Relaxed point defects in ErBiO3 (Ibca)

Each is one defect in a periodic cell, named by the atoms that it adds and removes. Nearby atoms may have rearranged, and its site needn't be the most stable one. Unless it was free, the lattice is the bulk crystal's, which may come from another functional.

Er in place of one O atom (Bi16Er17O47, charge +4, atomic moments summing to 0.8 μB), loosely relaxed in r2SCAN:
80
Lattice="0 10.7274 0 10.7322 0 0 0 0 -10.9105" pbc="T T T"
Bi 8.061 0.285 -10.862
Bi 10.713 8.049 -10.567
O 1.626 6.663 -9.67
O 4.119 9.017 -9.618
O 9.08 9.431 -9.646
O 9.675 1.591 -9.499
O 0.992 3.794 -9.525
O 6.542 7.117 -9.526
O 7.039 4.058 -9.439
O 9.477 6.562 -9.255
O 1.276 9.566 -9.248
O 6.701 1.036 -8.995
O 3.99 4.064 -8.949
Er 5.448 2.648 -8.354
Er 2.286 2.723 -8.178
Er 8.411 2.762 -8.201
Er 0.32 5.459 -8.188
Er 5.768 5.608 -8.2
Er 2.631 8.033 -8.219
Er 8.131 8.021 -8.186
Er 5.126 10.277 -8.222
Er 10.388 10.669 -8.171
O 3.985 1.323 -7.698
O 4.085 6.572 -7.236
O 1.227 1.069 -7.075
O 9.449 4.337 -7.104
O 6.698 9.401 -7.123
O 6.501 3.7 -6.863
O 1.147 7.031 -6.893
O 9.578 9.091 -6.865
O 7.117 6.584 -6.791
O 9.108 1.331 -6.706
O 1.605 4.079 -6.742
O 3.761 9.352 -6.696
Bi 10.714 2.67 -5.693
Bi 5.394 7.99 -5.738
Bi 2.708 0.295 -5.493
Bi 8.022 5.025 -5.466
Bi 2.664 5.729 -5.506
Bi 8.064 10.392 -5.452
Bi 10.715 8.049 -5.12
Bi 5.331 2.642 -4.895
O 1.727 9.505 -4.255
O 7.008 1.26 -4.185
O 3.65 4.092 -4.239
O 9.042 6.652 -4.237
O 1.16 1.569 -4.099
O 4.134 7.02 -4.065
O 6.528 9.112 -4.063
O 9.571 3.737 -4.03
O 1.237 6.581 -3.7
O 9.484 9.547 -3.709
O 6.447 3.966 -3.629
O 4.13 1.28 -3.535
Er 8.124 2.613 -2.787
Er 2.578 2.721 -2.791
Er 4.917 5.418 -2.787
Er 2.662 8.034 -2.765
Er 8.043 8.06 -2.757
Er 0.362 0.012 -2.747
Er 10.345 5.4 -2.749
Er 5.719 10.674 -2.728
O 6.606 6.54 -1.868
O 9.466 1.137 -1.759
O 1.227 4.271 -1.698
O 4.054 9.56 -1.719
O 6.593 1.543 -1.487
O 4.032 3.789 -1.532
O 9.494 6.961 -1.406
O 1.648 1.33 -1.313
O 8.995 4.065 -1.305
O 3.609 6.618 -1.319
O 1.317 9.239 -1.337
O 7.033 9.431 -1.255
Bi 10.683 2.693 -0.418
Bi 5.683 3.091 -0.368
Bi 5.352 8.013 -0.426
Bi 8.027 5.718 -0.1
Bi 2.662 10.409 -0.123
Bi 2.613 5.049 -0.009

Er in place of one O atom (Bi16Er17O47, charge -2, atomic moments summing to 0.7 μB), loosely relaxed in r2SCAN:
80
Lattice="0 10.7274 0 10.7322 0 0 0 0 -10.9105" pbc="T T T"
Bi 8.114 0.316 -10.891
Bi 3.266 5.241 -10.573
Bi 0.066 8.043 -10.544
O 9.134 9.381 -9.658
O 9.649 1.561 -9.556
O 1.783 6.6 -9.599
O 4.097 9.003 -9.581
O 6.685 7.151 -9.497
O 6.973 4.116 -9.425
O 0.905 3.712 -9.319
O 6.684 0.992 -9.205
O 9.55 6.529 -9.212
O 1.198 9.481 -9.102
O 3.799 1.302 -8.804
Er 5.489 2.667 -8.444
O 3.996 4.157 -8.369
Er 8.472 2.888 -8.299
Er 5.089 10.335 -8.303
Er 5.75 5.649 -8.193
Er 10.363 10.703 -8.175
Er 2.31 2.745 -8.1
Er 0.376 5.442 -8.14
Er 8.207 8.001 -8.141
Er 2.614 8.071 -8.146
O 6.676 9.311 -7.338
O 4.158 6.725 -7.175
O 1.155 1.154 -7.093
O 9.531 4.291 -7.139
O 6.639 3.632 -6.894
O 1.12 7.072 -6.877
O 8.992 1.377 -6.828
O 9.55 9.182 -6.838
O 7.062 6.631 -6.723
O 3.777 9.455 -6.742
O 1.501 4.066 -6.536
Bi 5.386 8.056 -5.766
Bi 10.653 2.668 -5.683
Bi 7.652 10.7 -5.665
Bi 2.721 0.353 -5.442
Bi 7.991 5.012 -5.352
Bi 2.637 5.738 -5.439
Bi 5.426 2.336 -5.235
Bi 10.571 8.153 -5.067
O 1.66 9.491 -4.267
O 3.579 4.19 -4.224
O 8.959 6.677 -4.151
O 1.217 1.577 -4.135
O 4.155 7.045 -4.109
O 9.54 3.809 -4.01
O 6.502 9.165 -3.979
O 7.144 1.281 -3.922
O 1.196 6.574 -3.763
O 4.104 1.058 -3.715
O 6.745 4.343 -3.607
O 9.552 9.431 -3.48
Er 2.672 2.748 -2.858
Er 4.969 5.353 -2.858
Er 2.634 8.028 -2.803
Er 0.359 0.034 -2.748
Er 8.06 2.781 -2.657
Er 10.349 5.42 -2.723
Er 7.996 8.107 -2.672
Er 5.742 10.671 -2.609
O 1.14 4.047 -2.032
O 9.572 1.32 -1.809
O 4.004 9.48 -1.796
O 4.282 3.704 -1.667
O 6.588 6.492 -1.701
O 3.473 6.52 -1.503
O 1.72 1.295 -1.383
O 1.224 9.189 -1.407
O 6.658 1.662 -1.343
O 9.483 6.979 -1.342
O 9.114 4.121 -1.203
O 7.014 9.458 -1.207
Bi 0.138 2.77 -0.485
Bi 4.849 2.154 -0.314
Bi 5.21 7.715 -0.246
Bi 2.779 10.417 -0.217
Bi 8.025 5.698 -0.025

Bi in place of one O atom (Bi17Er16O47, charge +1), loosely relaxed in r2SCAN:
80
Lattice="0 10.7274 0 10.7322 0 0 0 0 -10.9105" pbc="T T T"
Bi 2.632 10.355 -10.88
Bi 5.356 2.614 -10.631
Bi 10.68 8.057 -10.539
O 6.908 3.942 -9.745
O 6.673 0.739 -9.562
O 1.043 3.903 -9.596
O 1.58 6.706 -9.59
O 4.049 8.833 -9.603
O 6.515 6.942 -9.458
O 9.008 9.404 -9.549
O 9.588 1.596 -9.442
O 3.885 4.443 -9.39
O 3.572 1.092 -9.171
O 9.45 6.559 -9.198
O 1.197 9.543 -9.175
Er 2.298 2.737 -8.355
Er 5.12 10.286 -8.445
Er 8.091 2.639 -8.232
Er 0.284 5.406 -8.169
Er 5.61 5.393 -8.227
Er 2.588 8.025 -8.133
Er 8.047 7.969 -8.138
Er 10.309 10.694 -8.139
Bi 5.03 2.308 -7.41
O 9.399 4.149 -7.267
O 6.649 9.42 -7.216
O 1.231 1.144 -7.143
O 4.039 6.543 -7.146
O 3.716 9.48 -6.85
O 6.608 3.852 -6.84
O 1.521 4.036 -6.761
O 1.119 6.951 -6.799
O 9.533 9.055 -6.791
O 8.991 1.26 -6.748
O 6.934 6.64 -6.699
Bi 10.691 2.668 -5.776
Bi 5.335 8.037 -5.788
Bi 2.794 0.428 -5.484
Bi 8.052 5.069 -5.494
Bi 2.665 5.659 -5.405
Bi 8.006 10.397 -5.445
Bi 0.03 8.104 -5.095
Bi 5.422 2.711 -4.582
O 9.145 6.742 -4.253
O 1.88 9.568 -4.232
O 1.326 1.634 -4.138
O 9.584 3.839 -4.093
O 4.157 6.959 -4.068
O 7.137 1.269 -4.04
O 3.691 4.13 -4.044
O 6.54 9.096 -4.026
O 9.521 9.615 -3.717
O 6.718 4.325 -3.578
O 1.323 6.604 -3.639
O 4.18 1.208 -3.537
Er 0.476 0.047 -2.789
Er 10.385 5.42 -2.768
Er 8.098 8.071 -2.761
Er 2.681 2.719 -2.657
Er 8.152 2.741 -2.712
Er 4.999 5.433 -2.666
Er 2.756 8.12 -2.741
Er 5.843 10.708 -2.634
O 9.688 1.387 -2.034
O 1.148 4.061 -1.89
O 6.679 6.587 -1.757
O 4.18 9.564 -1.705
O 6.643 1.722 -1.359
O 4.217 3.804 -1.359
O 9.522 6.966 -1.397
O 1.246 9.153 -1.401
O 1.739 1.286 -1.256
O 9.099 4.134 -1.271
O 7.153 9.467 -1.312
O 3.809 6.757 -1.246
Bi 10.72 2.702 -0.479
Bi 5.427 8.056 -0.38
Bi 8.206 0.261 -0.044
Bi 2.611 5.186 -0.031
Bi 8.034 5.693 -0.049

Bi in place of one O atom (Bi17Er16O47, charge +3), loosely relaxed in r2SCAN:
80
Lattice="0 10.7274 0 10.7322 0 0 0 0 -10.9105" pbc="T T T"
Bi 8.061 0.324 -10.885
Bi 2.74 10.353 -10.906
Bi 5.463 2.74 -10.62
Bi 10.712 8.188 -10.623
O 3.84 1.273 -9.776
O 1.641 6.844 -9.835
O 9.56 1.622 -9.585
O 7.087 4.12 -9.642
O 6.538 7.016 -9.461
O 4.227 9.109 -9.479
O 8.944 9.544 -9.527
O 1.305 3.885 -9.448
O 6.686 1.15 -9.261
O 4.165 4.256 -9.214
O 9.449 6.689 -9.234
O 1.258 9.609 -9.067
Er 2.898 2.631 -8.478
Er 0.363 5.624 -8.468
Er 8.087 2.682 -8.252
Er 10.306 0.041 -8.196
Er 5.761 5.382 -8.189
Er 2.689 8.102 -8.185
Er 8.031 8.059 -8.183
Er 5.052 10.722 -8.219
O 1.197 1.493 -7.513
O 9.667 4.158 -7.513
O 4.113 6.555 -7.158
O 6.621 9.555 -7.185
O 4.219 1.652 -6.96
O 6.615 3.763 -6.874
O 1.232 6.887 -6.939
O 8.877 1.209 -6.83
O 9.52 9.115 -6.787
O 7.052 6.655 -6.668
O 3.727 9.472 -6.712
Bi 0.613 3.28 -6.503
Bi 5.337 8.028 -5.826
Bi 8.078 5.066 -5.472
Bi 7.957 10.273 -5.536
Bi 2.72 0.33 -5.446
Bi 2.724 5.752 -5.395
Bi 5.422 2.691 -5.201
Bi 10.724 8.059 -5.054
Bi 9.892 1.789 -4.677
O 3.729 4.04 -4.199
O 9.103 6.63 -4.168
O 4.109 6.927 -4.163
O 1.755 9.495 -4.155
O 7.049 1.391 -4.148
O 1.246 1.601 -3.951
O 6.546 9.065 -4.018
O 4.091 1.053 -3.853
O 9.489 3.748 -3.903
O 6.676 4.333 -3.842
O 1.31 6.545 -3.73
O 9.595 9.424 -3.6
Er 5.009 5.384 -2.767
Er 2.759 2.662 -2.697
Er 10.41 5.39 -2.679
Er 8.072 8.028 -2.709
Er 2.733 8.07 -2.732
Er 5.755 10.702 -2.745
Er 7.873 2.822 -2.57
Er 0.471 10.646 -2.621
O 9.566 1.358 -1.884
O 1.331 4.173 -1.787
O 6.643 6.521 -1.76
O 4.134 9.559 -1.735
O 6.466 1.618 -1.409
O 4.255 3.777 -1.433
O 3.747 6.658 -1.367
O 9.634 6.988 -1.385
O 1.265 9.045 -1.393
O 7.034 9.411 -1.253
O 1.738 1.267 -1.229
O 9.077 4.117 -1.202
Bi 0.004 2.676 -0.383
Bi 5.398 8.039 -0.35
Bi 2.725 5.082 -0.09
Bi 8.049 5.749 0

Bi in place of one O atom (Bi17Er16O47, charge +5), loosely relaxed in r2SCAN:
80
Lattice="0 10.7274 0 10.7322 0 0 0 0 -10.9105" pbc="T T T"
Bi 2.691 5.151 -10.899
Bi 5.348 2.635 -10.808
Bi 10.685 8.02 -10.631
O 6.802 4.004 -9.925
O 1.558 6.656 -9.687
O 4.046 8.817 -9.697
O 9.082 9.41 -9.674
O 1.017 3.832 -9.566
O 6.524 7.018 -9.572
O 9.716 1.647 -9.502
O 9.445 6.504 -9.287
O 1.235 9.566 -9.294
O 3.631 1.083 -8.979
O 6.472 1.34 -8.737
O 4.05 3.829 -8.574
Er 5.019 10.177 -8.426
Er 2.135 2.579 -8.3
Er 8.205 2.75 -8.274
Er 5.685 5.48 -8.267
Er 0.271 5.417 -8.179
Er 2.565 8.011 -8.213
Er 8.073 7.961 -8.237
Er 10.335 10.643 -8.187
Bi 5.043 2.309 -7.483
O 4.072 6.593 -7.303
O 6.657 9.401 -7.271
O 6.559 3.771 -7.075
O 9.359 4.32 -7.088
O 1.231 0.951 -6.993
O 1.14 6.941 -6.873
O 9.525 9.048 -6.881
O 9.02 1.311 -6.848
O 7.04 6.557 -6.798
O 3.698 9.483 -6.833
O 1.481 3.934 -6.728
Bi 5.363 8.008 -5.833
Bi 10.645 2.639 -5.685
Bi 8.024 5.055 -5.478
Bi 2.676 5.653 -5.488
Bi 8.029 10.396 -5.527
Bi 2.681 0.355 -5.427
Bi 0.004 8.071 -5.195
Bi 5.425 2.707 -4.484
O 9.128 6.651 -4.374
O 1.781 9.566 -4.269
O 7.122 1.262 -4.059
O 3.664 4.115 -4.062
O 4.148 6.959 -4.145
O 6.544 9.107 -4.128
O 1.257 1.624 -4.044
O 9.597 3.76 -4.006
O 1.315 6.551 -3.807
O 9.499 9.61 -3.813
O 4.242 1.382 -3.29
O 6.564 4.035 -3.296
Er 8.097 8.065 -2.853
Er 10.432 5.417 -2.765
Er 2.714 8.073 -2.823
Er 0.377 0.007 -2.737
Er 4.944 5.45 -2.7
Er 5.832 10.655 -2.692
Er 8.173 2.648 -2.642
Er 2.633 2.76 -2.626
O 6.644 6.601 -1.897
O 4.163 9.499 -1.823
O 9.439 1.002 -1.602
O 1.383 4.44 -1.586
O 9.535 6.982 -1.523
O 1.279 9.179 -1.434
O 6.613 1.641 -1.335
O 4.232 3.834 -1.33
O 9.136 4.103 -1.283
O 3.634 6.682 -1.303
O 7.217 9.475 -1.349
O 1.64 1.331 -1.239
Bi 5.385 8.014 -0.475
Bi 10.712 2.711 -0.332
Bi 8.01 5.708 -0.162
Bi 2.636 10.349 -0.072
Bi 8.094 0.257 -0.029

Bi in place of one O atom (Bi17Er16O47, charge -1), loosely relaxed in r2SCAN:
80
Lattice="0 10.7274 0 10.7322 0 0 0 0 -10.9105" pbc="T T T"
Bi 7.939 0.379 -10.802
Bi 8.154 5.695 -10.825
Bi 5.193 2.809 -10.613
Bi 10.643 8.227 -10.625
O 1.398 6.936 -9.763
O 3.628 1.37 -9.691
O 9.476 1.659 -9.544
O 0.834 3.716 -9.462
O 7.153 4.211 -9.497
O 6.778 7.157 -9.476
O 4.345 9.15 -9.513
O 8.937 9.618 -9.463
Bi 3.694 5.079 -9.255
O 1.296 9.68 -9.224
O 6.602 1.255 -9.116
O 9.47 6.646 -9.061
Er 2.749 8.059 -8.259
Er 10.331 0.044 -8.179
Er 4.991 0.076 -8.199
Er 2.413 2.562 -8.2
Er 8.036 2.712 -8.164
Er 0.332 5.389 -8.157
Er 8.148 8.2 -8.091
Er 6.182 5.595 -8.002
O 1.172 1.159 -7.15
O 9.418 4.278 -7.089
O 4.396 6.726 -7.106
O 6.658 9.729 -7.094
O 4.042 1.675 -6.915
O 1.36 6.961 -6.894
O 3.649 9.49 -6.86
O 9.006 1.288 -6.76
O 6.555 3.783 -6.797
O 9.732 9.141 -6.821
O 1.521 3.971 -6.647
O 7.154 6.897 -6.546
Bi 5.359 8.163 -5.752
Bi 10.667 2.655 -5.73
Bi 2.671 0.296 -5.51
Bi 2.775 5.618 -5.535
Bi 8.102 10.387 -5.373
Bi 8.061 5.001 -5.292
Bi 5.389 2.609 -5.139
Bi 0.026 7.966 -5.105
O 3.782 3.941 -4.259
O 1.656 9.322 -4.27
O 7.127 1.22 -4.135
O 1.149 1.49 -4.099
O 9.076 6.569 -4.057
O 4.276 6.878 -4.126
O 9.469 3.73 -4.016
O 6.708 9.096 -3.942
O 4.172 1.009 -3.8
O 1.362 6.369 -3.806
O 6.615 4.033 -3.657
O 9.579 9.353 -3.625
Er 2.742 2.52 -2.789
Er 2.772 8.007 -2.844
Er 8.034 2.589 -2.651
Er 5.006 5.249 -2.73
Er 10.395 5.293 -2.731
Er 0.401 10.634 -2.738
Er 5.778 10.644 -2.688
Er 8.085 7.972 -2.643
O 1.164 3.808 -2.072
O 9.486 1.064 -1.769
O 4.164 9.411 -1.838
O 6.658 6.415 -1.71
O 4.166 3.61 -1.521
O 3.633 6.545 -1.489
O 1.797 1.091 -1.393
O 6.498 1.566 -1.424
O 9.67 6.912 -1.368
O 1.289 8.985 -1.43
O 9.149 3.97 -1.186
O 6.995 9.295 -1.124
Bi 2.032 5.454 -0.532
Bi 0.007 2.57 -0.375
Bi 5.406 7.893 -0.259
Bi 2.76 10.322 -0.091

Bi in place of one O atom (Bi17Er16O47, charge -3), relaxed in r2SCAN:
80
Lattice="0 10.7274 0 10.7322 0 0 0 0 -10.9105" pbc="T T T"
Bi 7.949 0.37 -10.853
Bi 8.109 5.699 -10.821
Bi 5.223 2.826 -10.633
Bi 10.617 8.226 -10.608
O 3.68 1.387 -9.69
O 1.391 6.922 -9.743
O 4.337 9.126 -9.586
O 9.468 1.652 -9.54
O 0.865 3.724 -9.494
O 7.131 4.222 -9.458
O 8.975 9.582 -9.507
Bi 3.69 5.068 -9.36
O 6.722 7.188 -9.443
O 1.251 9.656 -9.278
O 6.627 1.249 -9.161
O 9.492 6.66 -9.149
Er 2.768 7.978 -8.296
Er 10.348 0.045 -8.193
Er 5.004 0.064 -8.242
Er 8.034 2.712 -8.165
Er 0.339 5.373 -8.183
Er 2.51 2.52 -8.129
Er 8.123 8.199 -8.081
Er 6.124 5.625 -7.94
O 1.131 1.226 -7.254
O 9.464 4.237 -7.139
O 3.549 9.519 -7.09
O 6.694 9.795 -7.086
O 4.29 6.612 -7.011
O 4.146 1.609 -6.905
O 1.329 6.953 -6.917
O 6.561 3.792 -6.79
O 9.704 9.177 -6.826
O 9.002 1.288 -6.743
O 1.603 3.987 -6.672
O 7.481 6.672 -6.698
Bi 0.067 2.567 -5.734
Bi 2.766 5.659 -5.556
Bi 5.18 8.373 -5.487
Bi 8.123 4.949 -5.386
Bi 8.116 10.403 -5.436
Bi 3.018 0.002 -5.315
Bi 5.389 2.634 -5.077
Bi 10.701 7.948 -5.077
O 3.747 3.993 -4.253
O 1.547 9.323 -4.271
O 7.099 1.22 -4.169
O 1.144 1.5 -4.054
O 9.037 6.541 -4.064
O 4.272 6.873 -4.071
O 9.536 3.672 -3.983
O 6.704 9.07 -3.934
O 1.273 6.474 -3.727
O 4.237 1.209 -3.605
O 6.596 4.013 -3.623
O 9.571 9.31 -3.58
Er 2.778 8.062 -2.885
Er 2.699 2.568 -2.788
Er 8.056 2.596 -2.682
Er 5 5.241 -2.727
Er 10.343 5.301 -2.725
Er 5.766 10.64 -2.707
Er 0.377 10.654 -2.742
Er 8.065 7.941 -2.644
O 1.147 3.87 -2.011
O 9.46 1.051 -1.778
O 4.16 9.446 -1.782
O 6.642 6.39 -1.732
O 4.175 3.61 -1.525
O 3.6 6.574 -1.509
O 1.753 1.145 -1.354
O 6.538 1.537 -1.431
O 9.588 6.892 -1.361
O 1.318 9.041 -1.446
O 9.102 3.98 -1.168
O 6.988 9.284 -1.126
Bi 1.97 5.534 -0.578
Bi 0.011 2.591 -0.343
Bi 5.371 7.885 -0.265
Bi 2.736 10.338 -0.091

Bi in place of one O atom (Bi17Er16O47, charge +2, atomic moments summing to 0.8 μB), loosely relaxed in r2SCAN:
80
Lattice="0 10.7274 0 10.7322 0 0 0 0 -10.9105" pbc="T T T"
Bi 5.348 2.604 -10.688
Bi 10.687 8.056 -10.542
O 6.851 3.933 -9.798
O 1.012 3.913 -9.583
O 1.579 6.713 -9.587
O 4.07 8.854 -9.629
O 6.738 0.84 -9.459
O 6.516 6.966 -9.487
O 9.034 9.409 -9.547
O 9.643 1.623 -9.45
O 3.865 4.327 -9.322
O 9.46 6.572 -9.217
O 1.211 9.551 -9.209
O 3.661 1.144 -9.068
Er 5.162 10.288 -8.464
Er 8.072 2.628 -8.268
Er 2.287 2.749 -8.35
Er 5.603 5.403 -8.272
Er 0.275 5.433 -8.157
Er 8.059 7.968 -8.157
Er 2.602 8.049 -8.15
Er 10.329 10.69 -8.144
Bi 4.985 2.278 -7.329
O 9.354 4.218 -7.205
O 4.047 6.555 -7.177
O 6.673 9.425 -7.202
O 1.269 1.081 -7.098
O 6.592 3.85 -6.963
O 3.736 9.501 -6.85
O 8.985 1.276 -6.779
O 1.492 4.032 -6.755
O 1.151 6.964 -6.801
O 9.532 9.065 -6.8
O 6.967 6.616 -6.734
Bi 10.676 2.671 -5.753
Bi 5.346 8.037 -5.795
Bi 2.758 0.409 -5.504
Bi 8.021 5.051 -5.535
Bi 8.009 10.4 -5.473
Bi 2.674 5.665 -5.44
Bi 0.016 8.097 -5.111
Bi 5.415 2.704 -4.527
O 9.127 6.71 -4.305
O 1.867 9.582 -4.263
O 1.318 1.642 -4.128
O 9.581 3.811 -4.093
O 4.158 6.971 -4.088
O 7.111 1.275 -4.039
O 3.71 4.126 -4.037
O 6.542 9.094 -4.04
O 1.321 6.603 -3.677
O 9.526 9.597 -3.713
O 6.613 4.166 -3.482
O 4.235 1.303 -3.395
Er 0.464 0.052 -2.786
Er 10.389 5.414 -2.787
Er 2.752 8.112 -2.765
Er 8.1 8.066 -2.783
Er 2.657 2.745 -2.65
Er 8.173 2.698 -2.695
Er 4.965 5.445 -2.657
Er 5.854 10.692 -2.627
O 9.664 1.327 -1.963
O 1.178 4.135 -1.831
O 6.687 6.556 -1.796
O 4.166 9.566 -1.717
O 9.522 6.958 -1.424
O 1.285 9.184 -1.397
O 6.665 1.691 -1.34
O 4.21 3.817 -1.332
O 9.096 4.131 -1.289
O 3.765 6.751 -1.267
O 7.152 9.449 -1.291
O 1.724 1.308 -1.249
Bi 10.717 2.711 -0.447
Bi 5.414 8.042 -0.394
Bi 8.036 5.696 -0.094
Bi 8.204 0.267 -0.024
Bi 2.609 5.166 0
Bi 2.644 10.36 -0.019

Bi in place of one O atom (Bi17Er16O47, charge +4, atomic moments summing to 0.8 μB), loosely relaxed in r2SCAN:
80
Lattice="0 10.7274 0 10.7322 0 0 0 0 -10.9105" pbc="T T T"
Bi 2.698 5.144 -10.891
Bi 5.381 2.562 -10.768
Bi 10.669 8.038 -10.588
O 6.791 3.961 -9.873
O 1.553 6.682 -9.698
O 4.047 8.838 -9.694
O 1.079 3.857 -9.552
O 9.022 9.406 -9.568
O 9.745 1.658 -9.486
O 6.505 7.027 -9.528
O 6.711 0.974 -9.368
O 9.452 6.533 -9.253
O 1.215 9.57 -9.273
O 3.637 1.067 -8.941
O 4.043 3.814 -8.545
Er 5.125 10.209 -8.503
Er 2.136 2.572 -8.26
Er 8.141 2.674 -8.312
Er 0.27 5.403 -8.179
Er 5.669 5.461 -8.238
Er 2.578 8.038 -8.2
Er 8.06 7.955 -8.193
Er 10.297 10.635 -8.158
Bi 5.001 2.279 -7.423
O 4.062 6.598 -7.292
O 9.341 4.25 -7.168
O 6.663 9.428 -7.202
O 1.206 0.929 -6.978
O 6.559 3.783 -7.038
O 8.912 1.244 -6.886
O 1.146 6.939 -6.867
O 3.74 9.496 -6.857
O 7.002 6.56 -6.764
O 9.519 9.032 -6.83
O 1.405 3.918 -6.681
Bi 5.331 8.032 -5.822
Bi 10.62 2.624 -5.675
Bi 2.709 0.367 -5.46
Bi 8.033 5.041 -5.51
Bi 2.658 5.658 -5.476
Bi 8.014 10.383 -5.49
Bi 10.722 8.078 -5.163
Bi 5.395 2.697 -4.516
O 9.104 6.671 -4.328
O 1.789 9.572 -4.288
O 7.102 1.268 -4.06
O 1.311 1.669 -4.081
O 3.672 4.125 -4.061
O 4.118 6.967 -4.148
O 6.517 9.103 -4.073
O 9.647 3.811 -4.03
O 1.314 6.545 -3.794
O 9.515 9.578 -3.739
O 6.575 4.109 -3.45
O 4.242 1.387 -3.266
Er 0.41 0.059 -2.769
Er 10.421 5.442 -2.754
Er 2.7 8.085 -2.813
Er 8.074 8.062 -2.813
Er 8.184 2.691 -2.682
Er 4.94 5.451 -2.704
Er 5.825 10.67 -2.654
Er 2.654 2.784 -2.611
O 6.66 6.554 -1.862
O 9.588 1.252 -1.843
O 4.143 9.506 -1.79
O 1.378 4.447 -1.574
O 9.508 6.981 -1.468
O 1.27 9.2 -1.422
O 6.669 1.666 -1.343
O 4.257 3.839 -1.334
O 9.117 4.144 -1.295
O 3.593 6.671 -1.333
O 7.097 9.431 -1.266
O 1.672 1.358 -1.225
Bi 5.365 7.993 -0.461
Bi 10.707 2.718 -0.367
Bi 8.012 5.707 -0.137
Bi 2.626 10.355 -0.064
Bi 8.168 0.254 -0.035

Bi in place of one Er atom (Bi17Er15O48, charge +2), loosely relaxed in r2SCAN:
80
Lattice="0 10.7274 0 10.7322 0 0 0 0 -10.9105" pbc="T T T"
Bi 8.034 0.328 -10.895
Bi 5.407 2.659 -10.56
Bi 10.719 8.029 -10.548
O 6.987 4.043 -9.657
O 1.665 6.637 -9.656
O 3.553 1.327 -9.577
O 9.06 9.439 -9.628
O 9.533 1.61 -9.522
O 6.544 6.966 -9.505
O 4.19 9.134 -9.506
O 1.246 3.641 -9.449
O 6.589 1.177 -9.156
O 9.487 6.545 -9.155
O 1.258 9.541 -9.18
O 4.086 4.088 -9.019
Bi 2.683 2.675 -8.187
Er 8.053 2.681 -8.183
Er 0.39 5.397 -8.207
Er 5.748 5.371 -8.155
Er 2.684 8.044 -8.185
Er 8.049 8.045 -8.184
Er 4.976 10.686 -8.166
Er 10.355 10.717 -8.211
O 1.291 1.26 -7.333
O 9.511 4.185 -7.21
O 4.11 6.546 -7.19
O 6.611 9.542 -7.218
O 4.124 1.714 -6.919
O 1.176 6.951 -6.868
O 9.556 9.123 -6.864
O 6.572 3.749 -6.845
O 1.818 4.032 -6.796
O 9.118 1.318 -6.707
O 7.041 6.649 -6.737
O 3.699 9.451 -6.717
Bi 10.698 2.698 -5.806
Bi 5.378 8.06 -5.823
Bi 8.065 5.034 -5.471
Bi 2.674 0.345 -5.381
Bi 2.724 5.732 -5.42
Bi 8.061 10.38 -5.438
Bi 5.413 2.71 -5.069
Bi 0 8.048 -5.104
O 7.044 1.289 -4.158
O 3.72 4.062 -4.174
O 9.078 6.666 -4.186
O 1.694 9.456 -4.172
O 1.17 1.608 -4.054
O 9.565 3.72 -4.066
O 4.173 6.961 -4.066
O 6.553 9.118 -4.052
O 4.087 1.153 -3.716
O 6.614 4.165 -3.729
O 1.255 6.561 -3.699
O 9.47 9.556 -3.71
Er 0.364 0.001 -2.734
Er 2.686 2.679 -2.728
Er 8.051 2.681 -2.726
Er 5.004 5.363 -2.726
Er 10.356 5.372 -2.733
Er 2.683 8.045 -2.732
Er 8.048 8.044 -2.729
Er 5.743 10.717 -2.722
O 6.627 6.535 -1.75
O 4.111 9.527 -1.761
O 9.487 1.195 -1.726
O 1.285 4.217 -1.733
O 6.538 1.637 -1.389
O 4.2 3.755 -1.405
O 9.545 6.972 -1.405
O 1.196 9.13 -1.396
O 1.645 1.3 -1.282
O 9.059 4.072 -1.296
O 3.665 6.631 -1.292
O 7.021 9.422 -1.267
Bi 10.69 2.65 -0.384
Bi 5.365 8.041 -0.357
Bi 2.694 5.015 -0.083
Bi 8.038 5.706 -0.019
Bi 2.643 10.358 -0.037

Bi in place of one Er atom (Bi17Er15O48, charge +1, atomic moments summing to 0.9 μB), loosely relaxed in r2SCAN:
80
Lattice="0 10.7274 0 10.7322 0 0 0 0 -10.9105" pbc="T T T"
Bi 8.051 0.338 -10.904
Bi 5.408 2.68 -10.576
Bi 10.727 8.041 -10.547
O 3.683 1.289 -9.657
O 7.035 4.068 -9.642
O 1.665 6.653 -9.639
O 9.054 9.435 -9.63
O 9.554 1.611 -9.507
O 1.15 3.745 -9.494
O 6.547 6.979 -9.509
O 4.19 9.1 -9.511
O 6.62 1.174 -9.167
O 4.109 4.208 -9.17
O 9.479 6.554 -9.151
O 1.255 9.547 -9.173
Bi 2.684 2.679 -8.186
Er 8.051 2.68 -8.183
Er 0.363 5.399 -8.18
Er 5.753 5.376 -8.177
Er 2.683 8.044 -8.184
Er 8.05 8.045 -8.184
Er 5.004 10.689 -8.19
Er 10.348 10.711 -8.189
O 1.261 1.143 -7.189
O 9.481 4.187 -7.201
O 4.113 6.542 -7.197
O 6.619 9.534 -7.219
O 4.217 1.616 -6.875
O 6.548 3.75 -6.859
O 1.176 6.987 -6.858
O 9.552 9.108 -6.859
O 9.066 1.293 -6.724
O 1.687 4.07 -6.714
O 7.047 6.653 -6.737
O 3.701 9.435 -6.732
Bi 10.694 2.677 -5.791
Bi 5.371 8.047 -5.822
Bi 8.049 5.024 -5.464
Bi 2.692 0.329 -5.409
Bi 2.7 5.731 -5.425
Bi 8.051 10.374 -5.446
Bi 5.393 2.692 -5.069
Bi 10.729 8.049 -5.099
O 7.048 1.288 -4.171
O 3.698 4.075 -4.177
O 9.064 6.66 -4.185
O 1.682 9.438 -4.183
O 1.179 1.608 -4.054
O 9.556 3.734 -4.054
O 4.182 6.974 -4.053
O 6.544 9.11 -4.048
O 4.117 1.187 -3.686
O 6.615 4.173 -3.702
O 1.257 6.55 -3.696
O 9.471 9.554 -3.705
Er 0.376 0.001 -2.734
Er 2.685 2.68 -2.727
Er 8.051 2.68 -2.727
Er 4.993 5.361 -2.725
Er 10.353 5.365 -2.732
Er 2.684 8.045 -2.73
Er 8.049 8.043 -2.729
Er 5.746 10.722 -2.725
O 9.485 1.186 -1.755
O 1.254 4.179 -1.766
O 6.628 6.534 -1.754
O 4.11 9.538 -1.762
O 6.546 1.625 -1.402
O 4.191 3.755 -1.403
O 9.556 6.978 -1.41
O 1.185 9.114 -1.406
O 1.669 1.286 -1.281
O 9.054 4.071 -1.284
O 3.683 6.649 -1.278
O 7.036 9.429 -1.271
Bi 10.708 2.669 -0.386
Bi 5.37 8.041 -0.361
Bi 2.675 5.03 -0.048
Bi 8.049 5.713 -0.011
Bi 2.669 10.359 -0.034
